Relaxed structures from a DFT study of N2 adsorbed on hydroxylated rutile SnO2(110), with 4.7 terminal OH and 4.7 bridging OH per nm²

They can include metastable forms and reference structures, such as a clean host or a free molecule. Learned potentials proposed many of the starting structures, and made any amorphous part.

A slab (H24N2O108Sn48), relaxed in r2SCAN+rVV10 with the first 90 atoms held:
182
Lattice="11.7086 0 0 4.0184 10.9974 0 0 0 32" pbc="T T F"
H 0.828 0.143 5.003
H 3.453 1.976 5.006
H 6.062 3.806 5
H 8.692 5.643 5.003
H 11.317 7.475 5.007
H 13.927 9.304 5.001
O 2.922 1.295 5.444
O 5.537 3.125 5.444
O 8.164 4.962 5.444
O 10.786 6.794 5.445
O 13.402 8.622 5.445
O 4.319 10.459 5.444
H 6.565 1.755 5.693
H 9.187 3.588 5.692
H 11.807 5.422 5.694
H 2.718 7.256 5.695
H 5.341 9.089 5.694
H 7.963 10.921 5.693
O 7.095 1.01 6.107
O 9.716 2.843 6.107
O 12.337 4.676 6.109
O 3.249 6.51 6.108
O 5.871 8.343 6.108
O 8.492 10.176 6.108
O 9.669 0.12 7.24
O 12.29 1.953 7.241
O 3.202 3.786 7.242
O 5.824 5.619 7.24
O 8.445 7.452 7.241
O 11.066 9.284 7.242
Sn 2.659 1.777 7.392
Sn 5.279 3.61 7.392
Sn 7.901 5.443 7.391
Sn 10.522 7.275 7.392
Sn 13.143 9.109 7.392
Sn 4.056 10.942 7.392
Sn 8.5 1.793 7.465
Sn 11.122 3.626 7.466
Sn 2.034 5.459 7.466
Sn 4.655 7.292 7.465
Sn 7.277 9.125 7.465
Sn 9.898 10.958 7.466
O 4.719 1.633 7.638
O 7.339 3.466 7.635
O 9.961 5.299 7.638
O 12.582 7.132 7.638
O 3.494 8.965 7.635
O 6.116 10.798 7.637
O 7.262 0.776 8.745
O 9.883 2.609 8.745
O 12.504 4.442 8.746
O 3.417 6.274 8.745
O 6.038 8.107 8.745
O 8.659 9.94 8.746
O 11.658 0.071 9.449
O 2.571 1.904 9.449
O 5.192 3.738 9.449
O 7.813 5.571 9.449
O 10.434 7.403 9.45
O 13.056 9.236 9.45
Sn 1.314 0.911 10.747
O 5.114 1.058 10.712
Sn 3.936 2.744 10.747
O 7.735 2.891 10.712
Sn 6.556 4.577 10.747
O 10.356 4.724 10.713
Sn 9.178 6.41 10.747
O 12.977 6.557 10.713
Sn 11.799 8.243 10.747
O 3.89 8.39 10.713
Sn 14.42 10.076 10.748
O 6.511 10.223 10.714
Sn 7.173 0.904 10.802
Sn 9.794 2.737 10.802
Sn 12.415 4.57 10.802
Sn 3.328 6.403 10.802
Sn 5.949 8.236 10.802
Sn 8.57 10.069 10.803
O 9.226 0.759 10.857
O 11.847 2.592 10.857
O 2.76 4.425 10.857
O 5.381 6.258 10.858
O 8.002 8.091 10.858
O 10.623 9.924 10.857
O 2.657 1.782 12.054
O 5.278 3.615 12.054
O 7.899 5.448 12.054
O 10.52 7.28 12.055
O 13.141 9.114 12.055
O 4.054 10.947 12.054
O 7.122 0.976 12.848
O 9.745 2.809 12.848
O 12.365 4.642 12.848
O 3.278 6.475 12.848
O 5.899 8.307 12.848
O 8.52 10.141 12.848
O 9.641 0.164 14.044
O 12.263 1.998 14.044
O 3.176 3.83 14.044
O 5.796 5.663 14.044
O 8.418 7.497 14.045
O 11.039 9.329 14.044
Sn 11.694 0.02 14.1
Sn 2.607 1.853 14.099
Sn 5.228 3.686 14.099
Sn 7.85 5.519 14.099
Sn 10.471 7.351 14.101
Sn 13.092 9.184 14.101
Sn 5.845 0.013 14.155
O 4.666 1.699 14.19
Sn 8.466 1.846 14.153
O 7.287 3.532 14.19
Sn 11.088 3.68 14.156
O 9.909 5.365 14.19
Sn 13.708 5.511 14.155
O 12.53 7.197 14.191
Sn 4.62 7.345 14.156
O 3.442 9.03 14.189
Sn 7.242 9.178 14.154
O 6.063 10.864 14.19
O 7.21 0.851 15.452
O 9.831 2.682 15.45
O 12.454 4.518 15.455
O 3.364 6.347 15.453
O 5.988 8.182 15.451
O 8.608 10.015 15.452
O 11.606 0.147 16.155
O 2.519 1.981 16.156
O 5.14 3.812 16.156
O 7.762 5.645 16.155
O 10.385 7.478 16.157
O 13.002 9.31 16.158
O 5.063 1.12 17.264
O 7.684 2.953 17.266
O 10.302 4.785 17.257
O 12.93 6.619 17.279
O 3.839 8.453 17.252
O 6.461 10.286 17.265
Sn 1.28 0.96 17.434
Sn 3.902 2.793 17.434
Sn 6.524 4.626 17.434
Sn 9.145 6.459 17.436
Sn 11.766 8.291 17.441
Sn 14.387 10.124 17.435
Sn 7.123 0.976 17.51
Sn 9.744 2.809 17.506
Sn 12.364 4.642 17.514
Sn 3.28 6.477 17.511
Sn 5.898 8.308 17.508
Sn 8.52 10.141 17.51
O 9.2 0.801 17.662
O 11.821 2.632 17.658
O 2.735 4.468 17.677
O 5.357 6.299 17.655
O 7.976 8.133 17.663
O 10.597 9.965 17.663
O 2.686 1.743 18.792
O 5.31 3.574 18.794
O 7.929 5.409 18.794
O 10.55 7.238 18.795
O 13.172 9.076 18.796
O 4.085 10.906 18.793
H 3.216 0.999 19.209
H 5.842 2.825 19.203
H 8.459 4.664 19.206
H 11.079 6.488 19.206
H 13.704 8.334 19.213
H 4.617 10.158 19.202
O 6.858 1.461 19.458
O 9.492 3.294 19.456
O 12.069 5.104 19.459
O 3.06 6.996 19.455
O 5.625 8.785 19.455
O 8.263 10.628 19.458
H 6.323 0.783 19.896
H 8.971 2.612 19.903
H 11.504 4.431 19.867
H 5.063 8.114 19.871
H 7.744 9.946 19.907
H 2.642 6.291 19.966
N 3.061 4.305 21.215
N 3.32 3.275 21.472

A slab (H24N2O108Sn48), relaxed in r2SCAN+rVV10 with the first 90 atoms held:
182
Lattice="11.7086 0 0 4.0184 10.9974 0 0 0 32" pbc="T T F"
H 0.828 0.143 5.003
H 3.453 1.976 5.006
H 6.062 3.806 5
H 8.692 5.643 5.003
H 11.317 7.475 5.007
H 13.927 9.304 5.001
O 2.922 1.295 5.444
O 5.537 3.125 5.444
O 8.164 4.962 5.444
O 10.786 6.794 5.445
O 13.402 8.622 5.445
O 4.319 10.459 5.444
H 6.565 1.755 5.693
H 9.187 3.588 5.692
H 11.807 5.422 5.694
H 2.718 7.256 5.695
H 5.341 9.089 5.694
H 7.963 10.921 5.693
O 7.095 1.01 6.107
O 9.716 2.843 6.107
O 12.337 4.676 6.109
O 3.249 6.51 6.108
O 5.871 8.343 6.108
O 8.492 10.176 6.108
O 9.669 0.12 7.24
O 12.29 1.953 7.241
O 3.202 3.786 7.242
O 5.824 5.619 7.24
O 8.445 7.452 7.241
O 11.066 9.284 7.242
Sn 2.659 1.777 7.392
Sn 5.279 3.61 7.392
Sn 7.901 5.443 7.391
Sn 10.522 7.275 7.392
Sn 13.143 9.109 7.392
Sn 4.056 10.942 7.392
Sn 8.5 1.793 7.465
Sn 11.122 3.626 7.466
Sn 2.034 5.459 7.466
Sn 4.655 7.292 7.465
Sn 7.277 9.125 7.465
Sn 9.898 10.958 7.466
O 4.719 1.633 7.638
O 7.339 3.466 7.635
O 9.961 5.299 7.638
O 12.582 7.132 7.638
O 3.494 8.965 7.635
O 6.116 10.798 7.637
O 7.262 0.776 8.745
O 9.883 2.609 8.745
O 12.504 4.442 8.746
O 3.417 6.274 8.745
O 6.038 8.107 8.745
O 8.659 9.94 8.746
O 11.658 0.071 9.449
O 2.571 1.904 9.449
O 5.192 3.738 9.449
O 7.813 5.571 9.449
O 10.434 7.403 9.45
O 13.056 9.236 9.45
Sn 1.314 0.911 10.747
O 5.114 1.058 10.712
Sn 3.936 2.744 10.747
O 7.735 2.891 10.712
Sn 6.556 4.577 10.747
O 10.356 4.724 10.713
Sn 9.178 6.41 10.747
O 12.977 6.557 10.713
Sn 11.799 8.243 10.747
O 3.89 8.39 10.713
Sn 14.42 10.076 10.748
O 6.511 10.223 10.714
Sn 7.173 0.904 10.802
Sn 9.794 2.737 10.802
Sn 12.415 4.57 10.802
Sn 3.328 6.403 10.802
Sn 5.949 8.236 10.802
Sn 8.57 10.069 10.803
O 9.226 0.759 10.857
O 11.847 2.592 10.857
O 2.76 4.425 10.857
O 5.381 6.258 10.858
O 8.002 8.091 10.858
O 10.623 9.924 10.857
O 2.657 1.782 12.054
O 5.278 3.615 12.054
O 7.899 5.448 12.054
O 10.52 7.28 12.055
O 13.141 9.114 12.055
O 4.054 10.947 12.054
O 7.123 0.976 12.848
O 9.743 2.809 12.848
O 12.366 4.642 12.848
O 3.278 6.475 12.848
O 5.899 8.308 12.848
O 8.52 10.14 12.848
O 9.642 0.165 14.044
O 12.262 1.997 14.044
O 3.176 3.831 14.044
O 5.797 5.663 14.044
O 8.418 7.497 14.045
O 11.04 9.329 14.045
Sn 11.694 0.019 14.101
Sn 2.607 1.853 14.099
Sn 5.228 3.686 14.1
Sn 7.849 5.519 14.099
Sn 10.471 7.351 14.1
Sn 13.092 9.184 14.101
Sn 5.845 0.013 14.154
O 4.666 1.699 14.19
Sn 8.466 1.846 14.155
O 7.287 3.532 14.19
Sn 11.087 3.679 14.153
O 9.908 5.365 14.191
Sn 13.709 5.513 14.156
O 12.53 7.198 14.19
Sn 4.621 7.344 14.155
O 3.443 9.03 14.191
Sn 7.241 9.178 14.156
O 6.063 10.863 14.189
O 7.211 0.851 15.452
O 9.832 2.684 15.452
O 12.452 4.515 15.45
O 3.367 6.351 15.455
O 5.985 8.18 15.454
O 8.609 10.015 15.451
O 11.605 0.145 16.158
O 2.518 1.98 16.155
O 5.14 3.814 16.156
O 7.761 5.645 16.156
O 10.383 7.478 16.156
O 13.007 9.311 16.158
O 5.064 1.121 17.264
O 7.684 2.954 17.264
O 10.306 4.786 17.267
O 12.923 6.618 17.257
O 3.842 8.452 17.279
O 6.46 10.286 17.253
Sn 1.281 0.96 17.435
Sn 3.902 2.793 17.434
Sn 6.524 4.627 17.434
Sn 9.145 6.459 17.434
Sn 11.766 8.292 17.436
Sn 14.387 10.124 17.441
Sn 7.123 0.977 17.51
Sn 9.744 2.809 17.51
Sn 12.366 4.642 17.506
Sn 3.276 6.475 17.514
Sn 5.901 8.31 17.511
Sn 8.52 10.142 17.508
O 9.2 0.801 17.663
O 11.821 2.634 17.662
O 2.733 4.465 17.657
O 5.356 6.301 17.677
O 7.978 8.132 17.655
O 10.597 9.966 17.663
O 2.688 1.742 18.792
O 5.307 3.576 18.792
O 7.931 5.407 18.794
O 10.55 7.242 18.794
O 13.172 9.071 18.795
O 4.085 10.91 18.796
H 3.22 0.993 19.202
H 5.837 2.832 19.209
H 8.463 4.659 19.203
H 11.081 6.497 19.207
H 13.7 8.32 19.206
H 4.616 10.167 19.213
O 6.865 1.464 19.458
O 9.479 3.293 19.458
O 12.113 5.127 19.456
O 2.981 6.937 19.459
O 5.682 8.829 19.455
O 8.247 10.619 19.455
H 6.345 0.783 19.907
H 8.945 2.616 19.896
H 11.593 4.445 19.904
H 2.415 6.264 19.866
H 7.685 9.948 19.872
H 5.265 8.123 19.967
N 5.67 6.128 21.211
N 5.901 5.096 21.485

A slab (H24N2O108Sn48), relaxed in r2SCAN+rVV10 with the first 90 atoms held:
182
Lattice="11.7086 0 0 4.0184 10.9974 0 0 0 32" pbc="T T F"
H 0.828 0.143 5.003
H 3.453 1.976 5.006
H 6.062 3.806 5
H 8.692 5.643 5.003
H 11.317 7.475 5.007
H 13.927 9.304 5.001
O 2.922 1.295 5.444
O 5.537 3.125 5.444
O 8.164 4.962 5.444
O 10.786 6.794 5.445
O 13.402 8.622 5.445
O 4.319 10.459 5.444
H 6.565 1.755 5.693
H 9.187 3.588 5.692
H 11.807 5.422 5.694
H 2.718 7.256 5.695
H 5.341 9.089 5.694
H 7.963 10.921 5.693
O 7.095 1.01 6.107
O 9.716 2.843 6.107
O 12.337 4.676 6.109
O 3.249 6.51 6.108
O 5.871 8.343 6.108
O 8.492 10.176 6.108
O 9.669 0.12 7.24
O 12.29 1.953 7.241
O 3.202 3.786 7.242
O 5.824 5.619 7.24
O 8.445 7.452 7.241
O 11.066 9.284 7.242
Sn 2.659 1.777 7.392
Sn 5.279 3.61 7.392
Sn 7.901 5.443 7.391
Sn 10.522 7.275 7.392
Sn 13.143 9.109 7.392
Sn 4.056 10.942 7.392
Sn 8.5 1.793 7.465
Sn 11.122 3.626 7.466
Sn 2.034 5.459 7.466
Sn 4.655 7.292 7.465
Sn 7.277 9.125 7.465
Sn 9.898 10.958 7.466
O 4.719 1.633 7.638
O 7.339 3.466 7.635
O 9.961 5.299 7.638
O 12.582 7.132 7.638
O 3.494 8.965 7.635
O 6.116 10.798 7.637
O 7.262 0.776 8.745
O 9.883 2.609 8.745
O 12.504 4.442 8.746
O 3.417 6.274 8.745
O 6.038 8.107 8.745
O 8.659 9.94 8.746
O 11.658 0.071 9.449
O 2.571 1.904 9.449
O 5.192 3.738 9.449
O 7.813 5.571 9.449
O 10.434 7.403 9.45
O 13.056 9.236 9.45
Sn 1.314 0.911 10.747
O 5.114 1.058 10.712
Sn 3.936 2.744 10.747
O 7.735 2.891 10.712
Sn 6.556 4.577 10.747
O 10.356 4.724 10.713
Sn 9.178 6.41 10.747
O 12.977 6.557 10.713
Sn 11.799 8.243 10.747
O 3.89 8.39 10.713
Sn 14.42 10.076 10.748
O 6.511 10.223 10.714
Sn 7.173 0.904 10.802
Sn 9.794 2.737 10.802
Sn 12.415 4.57 10.802
Sn 3.328 6.403 10.802
Sn 5.949 8.236 10.802
Sn 8.57 10.069 10.803
O 9.226 0.759 10.857
O 11.847 2.592 10.857
O 2.76 4.425 10.857
O 5.381 6.258 10.858
O 8.002 8.091 10.858
O 10.623 9.924 10.857
O 2.657 1.782 12.054
O 5.278 3.615 12.054
O 7.899 5.448 12.054
O 10.52 7.28 12.055
O 13.141 9.114 12.055
O 4.054 10.947 12.054
O 7.123 0.976 12.848
O 9.744 2.809 12.848
O 12.365 4.642 12.848
O 3.277 6.475 12.848
O 5.899 8.308 12.848
O 8.52 10.141 12.848
O 9.642 0.165 14.044
O 12.263 1.998 14.044
O 3.175 3.831 14.044
O 5.797 5.663 14.044
O 8.418 7.497 14.045
O 11.039 9.329 14.045
Sn 11.695 0.02 14.1
Sn 2.607 1.853 14.1
Sn 5.228 3.686 14.1
Sn 7.85 5.519 14.1
Sn 10.471 7.351 14.101
Sn 13.092 9.184 14.101
Sn 5.845 0.013 14.155
O 4.666 1.699 14.19
Sn 8.466 1.846 14.155
O 7.287 3.532 14.19
Sn 11.087 3.679 14.155
O 9.909 5.364 14.191
Sn 13.708 5.512 14.155
O 12.53 7.197 14.191
Sn 4.621 7.345 14.154
O 3.442 9.03 14.19
Sn 7.242 9.178 14.155
O 6.064 10.863 14.19
O 7.211 0.851 15.452
O 9.832 2.684 15.453
O 12.452 4.516 15.453
O 3.365 6.349 15.452
O 5.986 8.182 15.452
O 8.608 10.015 15.453
O 11.606 0.147 16.156
O 2.519 1.98 16.156
O 5.14 3.812 16.157
O 7.763 5.644 16.156
O 10.383 7.477 16.157
O 13.004 9.311 16.157
O 5.063 1.12 17.266
O 7.684 2.953 17.263
O 10.306 4.786 17.268
O 12.927 6.619 17.264
O 3.839 8.452 17.264
O 6.461 10.284 17.264
Sn 1.282 0.96 17.434
Sn 3.903 2.793 17.437
Sn 6.524 4.626 17.436
Sn 9.145 6.459 17.437
Sn 11.766 8.292 17.437
Sn 14.387 10.125 17.436
Sn 7.123 0.976 17.51
Sn 9.743 2.809 17.51
Sn 12.366 4.642 17.511
Sn 3.278 6.475 17.509
Sn 5.899 8.308 17.509
Sn 8.521 10.14 17.51
O 9.201 0.801 17.662
O 11.821 2.633 17.669
O 2.734 4.467 17.66
O 5.355 6.3 17.661
O 7.976 8.132 17.662
O 10.598 9.966 17.661
O 2.687 1.741 18.793
O 5.309 3.576 18.794
O 7.929 5.409 18.794
O 10.55 7.243 18.795
O 13.172 9.074 18.794
O 4.088 10.903 18.792
H 3.217 0.996 19.208
H 5.839 2.831 19.208
H 8.459 4.661 19.207
H 11.081 6.497 19.208
H 13.703 8.328 19.207
H 4.618 10.155 19.203
O 6.866 1.462 19.458
O 9.476 3.29 19.458
O 12.113 5.135 19.457
O 3.019 6.958 19.457
O 5.636 8.791 19.457
O 8.26 10.622 19.458
H 6.343 0.78 19.904
H 8.943 2.609 19.895
H 11.603 4.45 19.912
H 2.49 6.277 19.898
H 5.107 8.111 19.897
H 7.733 9.94 19.899
N 12.204 2.169 21.374
N 11.32 1.539 21.497
